Relaxed structures from a DFT study of C on Si's site at the 90° Shockley partial in Si (Fd-3m)

They can include metastable forms and reference structures, such as a clean host or a free molecule. Learned potentials proposed many of the starting structures, and made any amorphous part.

The defect in the dipole's cell (CSi575, charge +2), relaxed in r2SCAN:
576
Lattice="18.8602 -18.9094 0.0129 21.0645 18.9094 -0.0214 0 0 15.3992" pbc="T T T"
Si 19.638 -16.149 0.018
Si 21.831 -15.349 0.02
Si 15.067 -12.997 0.014
Si 21.736 -12.988 0.014
Si 17.29 -12.203 0.016
Si 23.923 -12.159 0.012
Si 10.548 -9.869 0.017
Si 17.261 -9.834 0.013
Si 23.899 -9.815 0.009
Si 19.488 -9.051 0.01
Si 19.523 -6.687 0.012
Si 8.262 -5.887 0.012
Si 15.069 -5.895 0.008
Si 21.753 -5.901 0.007
Si 28.345 -5.923 0.018
Si 8.185 -3.512 0.001
Si 15.172 -3.527 0.009
Si 3.678 -2.761 0.021
Si 17.447 -2.757 0.008
Si 17.743 -0.405 0.017
Si 1.081 0.395 0.028
Si 19.982 0.395 -0.003
Si 20.265 2.747 0.009
Si 34.01 2.701 0.011
Si 7.341 2.793 0.002
Si 13.745 2.9 0.018
Si 29.337 3.412 0.037
Si 22.515 3.537 0.007
Si 36.222 3.546 0.002
Si 15.956 3.605 0.008
Si 29.364 5.814 0.019
Si 16.017 5.942 0.01
Si 22.623 5.898 0.007
Si 31.607 6.637 -0.001
Si 18.229 6.708 0.005
Si 24.868 6.667 0.009
Si 24.898 9.038 0.006
Si 18.249 9.057 0.006
Si 13.845 9.831 0.021
Si 20.459 9.845 0.001
Si 27.132 9.822 0.016
Si 20.421 12.204 -0.004
Si 27.106 12.2 0.003
Si 16.014 12.945 -0.016
Si 22.633 12.988 -0.003
Si 22.529 15.351 -0.007
Si 30.588 -2.868 0.148
Si 3.345 -0.4 0.08
Si 7.631 0.429 0.074
Si 13.821 12.161 0.057
Si 13.352 0.617 0.265
Si 31.131 -0.624 0.655
Si 11.136 0.619 1.257
Si 33.333 -0.608 1.658
Si 11.724 -3.425 1.81
Si 10.578 2.871 1.76
Si 16.318 -16.147 1.94
Si 18.523 -15.348 1.944
Si 18.418 -12.987 1.939
Si 25.022 -12.958 1.924
Si 13.895 -12.256 1.938
Si 20.628 -12.199 1.937
Si 13.893 -9.862 1.93
Si 20.596 -9.839 1.934
Si 27.184 -9.815 1.908
Si 16.132 -9.062 1.939
Si 29.402 -9.084 1.925
Si 9.432 -9.046 1.944
Si 22.805 -9.042 1.935
Si 29.396 -6.767 1.934
Si 16.17 -6.683 1.942
Si 22.838 -6.689 1.933
Si 9.437 -6.64 1.932
Si 18.418 -5.907 1.937
Si 25.054 -5.91 1.924
Si 11.688 -5.825 1.872
Si 25.153 -3.558 1.925
Si 18.544 -3.541 1.936
Si 33.734 -2.898 1.925
Si 20.805 -2.756 1.917
Si 27.367 -2.797 1.912
Si 14.063 -2.698 1.914
Si 21.058 -0.401 1.914
Si 27.616 -0.443 1.882
Si 23.328 0.38 1.862
Si 37.703 0.4 1.91
Si 23.63 2.73 1.918
Si 4.075 2.759 1.935
Si 16.97 2.756 1.94
Si 32.731 3.383 1.929
Si 19.197 3.542 1.937
Si 25.927 3.462 1.908
Si 6.23 3.608 1.906
Si 12.709 3.745 1.916
Si 25.997 5.846 1.919
Si 32.72 5.798 1.921
Si 19.3 5.901 1.933
Si 12.726 6.057 1.922
Si 14.948 6.741 1.933
Si 21.526 6.689 1.932
Si 8.342 6.771 1.863
Si 28.27 9.02 1.938
Si 14.948 9.069 1.943
Si 21.558 9.053 1.93
Si 17.15 9.849 1.927
Si 23.786 9.834 1.931
Si 17.111 12.196 1.924
Si 23.757 12.204 1.926
Si 19.307 12.987 1.921
Si 25.981 13.002 1.928
Si 19.183 15.341 1.903
Si 21.38 16.138 1.91
Si 21.075 18.501 1.923
Si 31.593 -6.012 2.021
Si 4.829 -3.539 1.951
Si 7.056 -2.709 1.958
Si 14.531 -0.366 2.015
Si 4.478 0.41 2.001
Si 16.752 0.4 1.966
Si 30.385 2.637 2.028
Si 28.255 6.617 1.958
Si 31.561 -3.69 2.085
Si 6.791 -0.342 2.108
Si 29.81 0.33 2.318
Si 11.234 -0.339 3.464
Si 34.248 0.336 3.674
Si 9.47 3.686 3.696
Si 26.089 -9.068 3.84
Si 12.777 -9.033 3.848
Si 12.795 -6.632 3.826
Si 10.66 -2.648 3.756
Si 24.304 -0.408 3.827
Si 36.559 -0.416 3.783
Si 1.099 0.4 3.846
Si 26.523 0.351 3.783
Si 33.983 2.702 3.828
Si 13.679 2.8 3.829
Si 22.535 3.527 3.847
Si 36.208 3.531 3.836
Si 9.447 6.011 3.767
Si 24.888 6.658 3.848
Si 24.918 9.042 3.849
Si 20.41 12.196 3.848
Si 27.148 12.245 3.848
Si 22.621 12.98 3.847
Si 22.5 15.34 3.841
Si 18.097 16.144 3.837
Si 19.642 -16.147 3.869
Si 21.834 -15.346 3.871
Si 15.061 -13.01 3.858
Si 21.73 -12.991 3.863
Si 17.285 -12.214 3.861
Si 23.925 -12.195 3.858
Si 10.549 -9.874 3.864
Si 17.261 -9.846 3.86
Si 23.888 -9.849 3.857
Si 19.486 -9.06 3.859
Si 19.525 -6.697 3.859
Si 26.093 -6.74 3.853
Si 28.307 -6.034 3.855
Si 15.057 -5.869 3.865
Si 21.75 -5.905 3.857
Si 8.324 -5.808 3.865
Si 28.324 -3.73 3.867
Si 34.803 -3.61 3.879
Si 15.144 -3.491 3.872
Si 21.866 -3.548 3.855
Si 8.31 -3.392 3.856
Si 3.646 -2.772 3.865
Si 24.091 -2.761 3.851
Si 17.447 -2.745 3.868
Si 3.331 -0.408 3.871
Si 17.735 -0.393 3.925
Si 13.429 0.437 3.904
Si 20.007 0.389 3.875
Si 20.282 2.743 3.857
Si 26.994 2.681 3.879
Si 7.296 2.893 3.858
Si 15.901 3.556 3.858
Si 29.358 5.814 3.915
Si 15.99 5.909 3.861
Si 22.637 5.894 3.851
Si 31.608 6.63 3.855
Si 18.207 6.688 3.854
Si 11.641 6.78 3.852
Si 18.234 9.043 3.852
Si 11.634 9.099 3.859
Si 13.855 9.816 3.878
Si 20.445 9.835 3.853
Si 27.154 9.849 3.856
Si 13.839 12.138 3.909
Si 16.019 12.957 3.862
Si 30.459 -2.873 4.02
Si 29.327 3.414 3.977
Si 7.702 0.602 4.124
Si 29.908 -0.624 4.528
Si 9.907 0.609 5.126
Si 27.701 -0.63 5.537
Si 10.445 2.855 5.631
Si 11.714 -3.435 5.739
Si 33.411 -0.43 5.71
Si 37.693 0.393 5.704
Si 8.356 6.752 5.717
Si 21.097 18.509 5.744
Si 16.295 -16.155 5.787
Si 18.507 -15.359 5.792
Si 18.408 -12.996 5.79
Si 25.021 -12.943 5.798
Si 13.938 -12.208 5.784
Si 20.62 -12.209 5.789
Si 13.915 -9.831 5.772
Si 20.586 -9.85 5.788
Si 27.192 -9.824 5.763
Si 9.431 -9.052 5.79
Si 22.794 -9.06 5.781
Si 29.397 -9.056 5.796
Si 16.15 -9.047 5.783
Si 16.183 -6.678 5.78
Si 22.82 -6.711 5.786
Si 29.395 -6.737 5.802
Si 9.435 -6.65 5.787
Si 31.602 -6.002 5.84
Si 18.429 -5.905 5.783
Si 25.031 -5.944 5.78
Si 11.682 -5.833 5.764
Si 4.813 -3.555 5.78
Si 25.101 -3.609 5.787
Si 18.557 -3.545 5.789
Si 27.307 -2.906 5.816
Si 20.816 -2.756 5.795
Si 33.691 -2.793 5.785
Si 7.027 -2.711 5.771
Si 14.024 -2.693 5.816
Si 21.08 -0.403 5.797
Si 4.317 0.405 5.823
Si 16.592 0.406 5.845
Si 23.32 0.391 5.782
Si 23.612 2.741 5.787
Si 4.078 2.771 5.784
Si 16.956 2.75 5.785
Si 19.192 3.535 5.775
Si 25.892 3.489 5.798
Si 32.858 3.505 5.787
Si 6.239 3.629 5.802
Si 12.654 3.601 5.761
Si 19.298 5.897 5.777
Si 25.984 5.865 5.79
Si 32.783 5.879 5.776
Si 12.694 5.951 5.775
Si 14.914 6.697 5.787
Si 21.528 6.681 5.773
Si 28.233 6.653 5.812
Si 14.932 9.037 5.802
Si 21.558 9.046 5.774
Si 28.261 9.041 5.789
Si 17.141 9.819 5.78
Si 23.786 9.824 5.772
Si 17.115 12.164 5.777
Si 23.752 12.194 5.768
Si 19.304 12.986 5.773
Si 25.975 12.988 5.771
Si 19.189 15.345 5.774
Si 21.388 16.142 5.772
Si 31.567 -3.681 5.893
Si 6.527 -0.375 5.885
Si 14.268 -0.329 5.947
Si 30.635 2.674 5.888
Si 31.229 0.368 6.172
Si 9.814 -0.374 7.311
Si 10.411 -2.682 7.597
Si 26.81 0.261 7.588
Si 34.516 0.369 7.599
Si 9.467 3.682 7.59
Si 9.439 6.007 7.647
Si 19.638 -16.149 7.719
Si 21.831 -15.349 7.721
Si 15.068 -12.995 7.715
Si 21.736 -12.988 7.715
Si 17.291 -12.202 7.717
Si 23.924 -12.159 7.713
Si 10.549 -9.869 7.717
Si 17.262 -9.833 7.714
Si 23.899 -9.815 7.71
Si 12.784 -9.054 7.698
Si 19.489 -9.05 7.713
Si 26.107 -9.031 7.688
Si 12.814 -6.668 7.676
Si 19.524 -6.686 7.714
Si 26.132 -6.691 7.709
Si 8.262 -5.887 7.71
Si 15.069 -5.895 7.705
Si 21.754 -5.9 7.712
Si 28.348 -5.926 7.725
Si 34.755 -3.626 7.711
Si 8.185 -3.513 7.699
Si 15.172 -3.527 7.705
Si 21.902 -3.54 7.733
Si 3.678 -2.761 7.721
Si 17.447 -2.757 7.705
Si 24.157 -2.762 7.74
Si 17.743 -0.405 7.715
Si 24.476 -0.42 7.653
Si 36.722 -0.41 7.663
Si 1.081 0.395 7.729
Si 19.981 0.395 7.696
Si 27.043 2.643 7.695
Si 20.265 2.747 7.707
Si 34.013 2.704 7.715
Si 7.341 2.793 7.704
Si 13.744 2.9 7.718
Si 22.515 3.536 7.706
Si 36.224 3.548 7.704
Si 15.955 3.605 7.707
Si 29.364 5.817 7.725
Si 16.016 5.942 7.711
Si 22.623 5.898 7.705
Si 31.609 6.639 7.7
Si 18.228 6.708 7.703
Si 24.868 6.668 7.707
Si 11.636 6.777 7.698
Si 24.898 9.038 7.703
Si 11.623 9.11 7.72
Si 18.249 9.057 7.706
Si 13.845 9.829 7.727
Si 20.459 9.845 7.699
Si 27.132 9.822 7.715
Si 20.421 12.204 7.698
Si 27.106 12.2 7.702
Si 16.014 12.948 7.693
Si 22.634 12.989 7.696
Si 22.529 15.352 7.694
Si 18.07 16.131 7.701
Si 28.381 -3.591 7.829
Si 3.345 -0.4 7.781
Si 7.63 0.429 7.774
Si 29.338 3.417 7.752
Si 13.822 12.159 7.755
Si 30.592 -2.86 7.853
Si 13.351 0.616 7.963
Si 31.136 -0.616 8.355
Si 11.136 0.617 8.956
Si 33.334 -0.599 9.361
Si 11.722 -3.426 9.507
Si 10.579 2.869 9.461
Si 16.321 -16.144 9.642
Si 18.526 -15.345 9.644
Si 18.42 -12.985 9.64
Si 25.026 -12.95 9.626
Si 13.894 -12.255 9.638
Si 20.63 -12.197 9.638
Si 13.891 -9.862 9.63
Si 20.599 -9.838 9.636
Si 27.188 -9.804 9.613
Si 16.13 -9.062 9.639
Si 9.432 -9.045 9.644
Si 22.808 -9.039 9.637
Si 16.166 -6.684 9.642
Si 22.835 -6.69 9.637
Si 9.437 -6.64 9.631
Si 18.412 -5.907 9.637
Si 25.049 -5.912 9.636
Si 11.688 -5.825 9.57
Si 4.832 -3.538 9.65
Si 18.524 -3.541 9.641
Si 20.776 -2.753 9.631
Si 14.059 -2.699 9.61
Si 27.651 -0.536 9.65
Si 21.052 -0.399 9.615
Si 23.323 0.383 9.565
Si 37.707 0.404 9.614
Si 23.626 2.734 9.621
Si 4.078 2.763 9.635
Si 16.969 2.756 9.638
Si 32.733 3.384 9.632
Si 19.195 3.543 9.633
Si 25.919 3.48 9.617
Si 6.231 3.613 9.607
Si 12.711 3.738 9.621
Si 32.72 5.799 9.621
Si 19.301 5.901 9.631
Si 25.993 5.859 9.622
Si 12.73 6.047 9.633
Si 14.95 6.741 9.636
Si 21.526 6.691 9.629
Si 8.345 6.78 9.567
Si 28.269 9.024 9.639
Si 14.951 9.07 9.647
Si 21.559 9.054 9.628
Si 17.153 9.847 9.63
Si 23.785 9.837 9.627
Si 17.112 12.193 9.628
Si 23.758 12.206 9.625
Si 19.309 12.987 9.623
Si 25.982 13.003 9.627
Si 19.197 15.341 9.615
Si 21.39 16.141 9.616
Si 21.079 18.503 9.626
Si 29.381 -9.019 9.663
Si 29.364 -6.676 9.693
Si 31.587 -6.009 9.712
Si 25.22 -3.572 9.687
Si 33.673 -2.893 9.664
Si 7.059 -2.709 9.657
Si 14.53 -0.369 9.711
Si 4.479 0.413 9.701
Si 16.749 0.4 9.663
Si 30.389 2.632 9.736
Si 28.253 6.623 9.66
Si 31.479 -3.695 9.825
Si 6.791 -0.342 9.807
Si 27.498 -2.936 9.94
Si 29.822 0.32 10.031
Si 11.235 -0.341 11.164
Si 34.248 0.342 11.374
Si 9.471 3.686 11.396
Si 12.775 -9.033 11.548
Si 26.131 -9.003 11.541
Si 12.792 -6.633 11.526
Si 10.661 -2.649 11.455
Si 24.3 -0.412 11.523
Si 36.559 -0.413 11.483
Si 1.104 0.407 11.547
Si 26.517 0.361 11.471
Si 33.986 2.706 11.529
Si 13.684 2.789 11.529
Si 22.527 3.534 11.545
Si 36.21 3.533 11.536
Si 22.634 5.9 11.549
Si 9.449 6.012 11.466
Si 24.881 6.673 11.545
Si 24.915 9.052 11.547
Si 20.413 12.194 11.548
Si 27.149 12.247 11.548
Si 22.623 12.98 11.547
Si 22.512 15.341 11.541
Si 18.092 16.147 11.536
Si 19.651 -16.139 11.569
Si 21.842 -15.333 11.571
Si 15.061 -13.01 11.558
Si 21.745 -12.974 11.563
Si 17.285 -12.213 11.561
Si 23.942 -12.164 11.558
Si 10.547 -9.874 11.564
Si 17.259 -9.846 11.559
Si 23.921 -9.808 11.557
Si 19.484 -9.061 11.558
Si 19.518 -6.698 11.558
Si 26.159 -6.653 11.554
Si 15.053 -5.87 11.565
Si 21.741 -5.906 11.556
Si 8.324 -5.807 11.565
Si 28.31 -5.668 11.565
C 28.326 -3.711 11.58
Si 34.795 -3.61 11.578
Si 15.131 -3.492 11.572
Si 21.849 -3.549 11.554
Si 8.312 -3.391 11.555
Si 3.654 -2.769 11.565
Si 24.074 -2.769 11.55
Si 17.427 -2.744 11.568
Si 3.335 -0.407 11.571
Si 17.727 -0.392 11.624
Si 13.431 0.43 11.604
Si 19.998 0.393 11.573
Si 20.276 2.747 11.556
Si 26.989 2.688 11.575
Si 7.297 2.894 11.558
Si 15.902 3.554 11.557
Si 29.357 5.814 11.615
Si 15.993 5.907 11.56
Si 31.607 6.63 11.554
Si 18.21 6.686 11.553
Si 11.639 6.788 11.552
Si 18.238 9.039 11.552
Si 11.63 9.11 11.559
Si 13.854 9.824 11.577
Si 20.449 9.834 11.552
Si 27.154 9.854 11.556
Si 13.83 12.146 11.608
Si 16.013 12.956 11.561
Si 30.143 -3.002 11.705
Si 29.323 3.414 11.676
Si 7.703 0.603 11.823
Si 29.879 -0.677 12.212
Si 9.907 0.607 12.825
Si 27.43 -3.011 13.194
Si 27.686 -0.673 13.187
Si 10.446 2.853 13.329
Si 25.172 -3.625 13.425
Si 11.712 -3.435 13.441
Si 33.626 -2.798 13.442
Si 33.4 -0.434 13.401
Si 37.694 0.395 13.402
Si 8.359 6.76 13.413
Si 21.098 18.511 13.441
Si 16.297 -16.154 13.485
Si 18.509 -15.357 13.492
Si 18.41 -12.995 13.489
Si 25.024 -12.936 13.495
Si 13.934 -12.213 13.483
Si 20.621 -12.207 13.488
Si 13.911 -9.835 13.471
Si 20.588 -9.849 13.485
Si 27.195 -9.813 13.458
Si 9.43 -9.051 13.49
Si 22.797 -9.058 13.478
Si 16.146 -9.05 13.482
Si 29.379 -8.996 13.461
Si 16.178 -6.68 13.48
Si 22.814 -6.713 13.481
Si 29.367 -6.654 13.453
Si 9.435 -6.649 13.487
Si 31.595 -5.997 13.545
Si 18.423 -5.907 13.482
Si 25.024 -5.949 13.469
Si 11.682 -5.833 13.465
Si 31.477 -3.681 13.538
Si 4.816 -3.554 13.482
Si 18.538 -3.545 13.484
Si 20.789 -2.753 13.481
Si 7.029 -2.71 13.472
Si 14.021 -2.694 13.52
Si 21.07 -0.401 13.492
Si 4.32 0.408 13.523
Si 16.591 0.406 13.547
Si 23.308 0.397 13.47
Si 16.956 2.75 13.486
Si 23.605 2.748 13.481
Si 4.081 2.775 13.483
Si 19.191 3.535 13.477
Si 25.879 3.514 13.479
Si 32.85 3.495 13.484
Si 6.241 3.635 13.5
Si 12.657 3.593 13.455
Si 12.699 5.941 13.463
Si 19.299 5.897 13.479
Si 25.978 5.883 13.482
Si 32.777 5.871 13.475
Si 14.915 6.698 13.484
Si 21.527 6.682 13.475
Si 28.232 6.657 13.51
Si 14.934 9.039 13.498
Si 21.559 9.046 13.475
Si 28.261 9.044 13.488
Si 17.144 9.816 13.476
Si 23.786 9.826 13.474
Si 17.115 12.16 13.471
Si 23.753 12.195 13.47
Si 19.304 12.986 13.47
Si 25.976 12.989 13.471
Si 19.199 15.346 13.462
Si 21.395 16.144 13.466
Si 6.528 -0.375 13.585
Si 14.268 -0.332 13.649
Si 30.628 2.647 13.575
Si 31.208 0.326 13.855
Si 9.815 -0.373 15.011
Si 26.783 0.281 15.223
Si 28.378 -3.584 15.331
Si 10.411 -2.682 15.299
Si 24.462 -0.418 15.336
Si 34.505 0.365 15.293
Si 9.467 3.682 15.286
Si 9.439 6.006 15.34
Si 12.783 -9.055 15.398
Si 26.107 -9.031 15.385
Si 12.814 -6.668 15.376
Si 26.131 -6.692 15.396
Si 34.75 -3.63 15.356
Si 21.903 -3.541 15.388
Si 24.159 -2.764 15.364
Si 36.714 -0.41 15.356
Si 27.035 2.656 15.351
Si 11.637 6.775 15.37
Si 11.625 9.108 15.367
Si 18.064 16.131 15.372
